Relaxed surfaces of La2Sc2O (P4/mmm)

Miller indices refer to the conventional cell with roughly a = 5.3 Å, c = 4.3 Å. A slab's termination, or an adsorbate's site, needn't be the most stable one. Unless it was free, the lattice is the bulk crystal's, which may come from another functional.

A (100) slab (4 La, 2 O and 4 Sc atoms), relaxed in RPBE with the first 5 atoms held:
10
Lattice="4.2499 0 0 0 5.4353 0 0 0 23.7929" pbc="T T F"
O 2.125 0 6.529
Sc 0 0 6.594
La 2.125 2.718 6.588
La 2.125 0 9.288
Sc 0 2.718 9.288
Sc 0 0 11.998
O 2.125 0 12.011
La 2.125 2.718 11.987
La 2.125 0 14.585
Sc 0 2.718 14.654

A (100) slab with H added as an adsorbate (1 H, 8 La, 4 O and 8 Sc atoms), relaxed in RPBE with the first 10 atoms held:
21
Lattice="4.2499 5.4353 0 -4.2499 5.4353 0 0 0 23.7929" pbc="T T F"
O -2.125 5.435 6.529
O 2.125 5.435 6.529
Sc 0 0 6.594
La -2.125 2.718 6.588
La 2.125 2.718 6.588
Sc 0 5.435 6.594
Sc 0 2.718 9.288
La -2.125 5.435 9.288
La 2.125 5.435 9.288
Sc 0 8.153 9.288
Sc 0.002 10.835 11.939
La -2.082 2.73 12.01
La 2.083 2.733 12.004
O -2.129 5.432 12.044
O 2.13 5.44 12.045
Sc 0.001 5.495 12.06
La -2.279 5.476 14.624
La 2.283 5.496 14.623
Sc -0.022 8.088 14.577
Sc 0.029 2.761 14.747
H 0.006 1.014 15.81

A (100) slab with H added as an adsorbate (1 H, 8 La, 4 O and 8 Sc atoms), relaxed in RPBE with the first 10 atoms held:
21
Lattice="4.2499 5.4353 0 -4.2499 5.4353 0 0 0 23.7929" pbc="T T F"
Sc 0 2.718 6.627
Sc 0 8.153 6.627
La -2.125 5.435 6.703
La 2.125 5.435 6.703
Sc 0 0 9.288
La -2.125 2.718 9.288
La 2.125 2.718 9.288
O -2.125 5.435 9.288
Sc 0 5.435 9.288
O 2.125 5.435 9.288
La -2.151 5.446 11.98
La 2.152 5.445 11.984
Sc -0.001 8.138 11.961
Sc -0.004 2.769 12.097
Sc -0.002 5.319 14.597
Sc 0.002 0.065 14.743
O -2.123 5.502 14.744
O 2.12 5.496 14.747
La -1.951 8.13 14.781
La 1.948 8.128 14.777
H -0.001 9.194 15.85

A (100) slab with H added as an adsorbate (1 H, 8 La, 4 O and 8 Sc atoms), relaxed in RPBE with the first 10 atoms held:
21
Lattice="4.2499 5.4353 0 -4.2499 5.4353 0 0 0 23.7929" pbc="T T F"
O -2.125 5.435 6.529
O 2.125 5.435 6.529
Sc 0 0 6.594
La -2.125 2.718 6.588
La 2.125 2.718 6.588
Sc 0 5.435 6.594
Sc 0 2.718 9.288
La -2.125 5.435 9.288
La 2.125 5.435 9.288
Sc 0 8.153 9.288
La -2.125 2.717 11.998
La 2.125 2.719 11.995
Sc -0.002 5.43 11.984
O 2.125 5.383 12.049
O -2.125 5.496 12.05
Sc 0.002 10.865 11.984
La 2.125 5.243 14.599
La -2.125 5.581 14.637
Sc -0.486 2.77 14.795
Sc 0.486 8.205 14.795
H -2.125 3.497 15.917

A (100) slab with OH added as an adsorbate (1 H, 8 La, 5 O and 8 Sc atoms), relaxed in RPBE with the first 10 atoms held:
22
Lattice="4.2499 5.4353 0 -4.2499 5.4353 0 0 0 23.7929" pbc="T T F"
O -2.125 5.435 6.529
O 2.125 5.435 6.529
Sc 0 0 6.594
La -2.125 2.718 6.588
La 2.125 2.718 6.588
Sc 0 5.435 6.594
Sc 0 2.718 9.288
La -2.125 5.435 9.288
La 2.125 5.435 9.288
Sc 0 8.153 9.288
Sc 0 5.514 11.95
La -2.048 2.705 12.01
La 2.049 2.706 12.009
O -2.123 5.439 12.045
O 2.123 5.438 12.044
Sc 0 10.779 12.031
Sc 0.002 8.236 14.532
La -1.991 5.373 14.611
La 1.992 5.369 14.609
Sc -0.003 2.615 14.837
O -0.006 4.322 16.055
H -0.004 4.264 17.026

A (100) slab with OH added as an adsorbate (1 H, 8 La, 5 O and 8 Sc atoms), relaxed in RPBE with the first 10 atoms held:
22
Lattice="4.2499 5.4353 0 -4.2499 5.4353 0 0 0 23.7929" pbc="T T F"
Sc 0 2.718 6.627
Sc 0 8.153 6.627
La -2.125 5.435 6.703
La 2.125 5.435 6.703
Sc 0 0 9.288
La -2.125 2.718 9.288
La 2.125 2.718 9.288
O -2.125 5.435 9.288
Sc 0 5.435 9.288
O 2.125 5.435 9.288
La -2.189 5.446 11.987
La 2.19 5.446 11.987
Sc -0.002 8.105 12.014
Sc 0.004 2.802 12.055
Sc 0.001 5.358 14.538
O -2.115 5.526 14.739
O 2.113 5.531 14.739
Sc 0 0.016 14.839
La -2.03 8.12 14.797
La 2.03 8.12 14.795
O -0.002 9.158 16.129
H -0.001 9.278 17.096

A (100) slab with OH added as an adsorbate (1 H, 8 La, 5 O and 8 Sc atoms), relaxed in RPBE with the first 10 atoms held:
22
Lattice="4.2499 5.4353 0 -4.2499 5.4353 0 0 0 23.7929" pbc="T T F"
O -2.125 5.435 6.529
O 2.125 5.435 6.529
Sc 0 0 6.594
La -2.125 2.718 6.588
La 2.125 2.718 6.588
Sc 0 5.435 6.594
Sc 0 2.718 9.288
La -2.125 5.435 9.288
La 2.125 5.435 9.288
Sc 0 8.153 9.288
La 2.125 8.149 11.938
O -2.125 5.385 12.045
Sc 0.003 5.423 11.978
La -2.125 8.138 12.041
Sc -0.003 10.858 11.978
O 2.125 5.487 12.061
La -2.125 5.185 14.573
La 2.125 5.639 14.604
Sc 0.436 2.738 14.845
Sc -0.436 8.174 14.845
O 2.125 3.289 16.099
H 2.125 3.361 17.072

A (100) slab (8 La, 4 O and 8 Sc atoms), relaxed in RPBE with the first 10 atoms held:
20
Lattice="4.2499 5.4353 0 -4.2499 5.4353 0 0 0 23.7929" pbc="T T F"
O -2.125 5.435 6.529
O 2.125 5.435 6.529
Sc 0 0 6.594
La -2.125 2.718 6.588
La 2.125 2.718 6.588
Sc 0 5.435 6.594
Sc 0 2.718 9.288
La -2.125 5.435 9.288
La 2.125 5.435 9.288
Sc 0 8.153 9.288
La -2.118 2.716 11.994
La 2.118 2.716 11.994
O -2.123 5.433 12.019
Sc 0 5.442 11.987
O 2.123 5.433 12.019
Sc 0 10.86 12.006
La -2.111 5.433 14.588
La 2.111 5.431 14.588
Sc -0.002 2.703 14.671
Sc 0.002 8.161 14.652
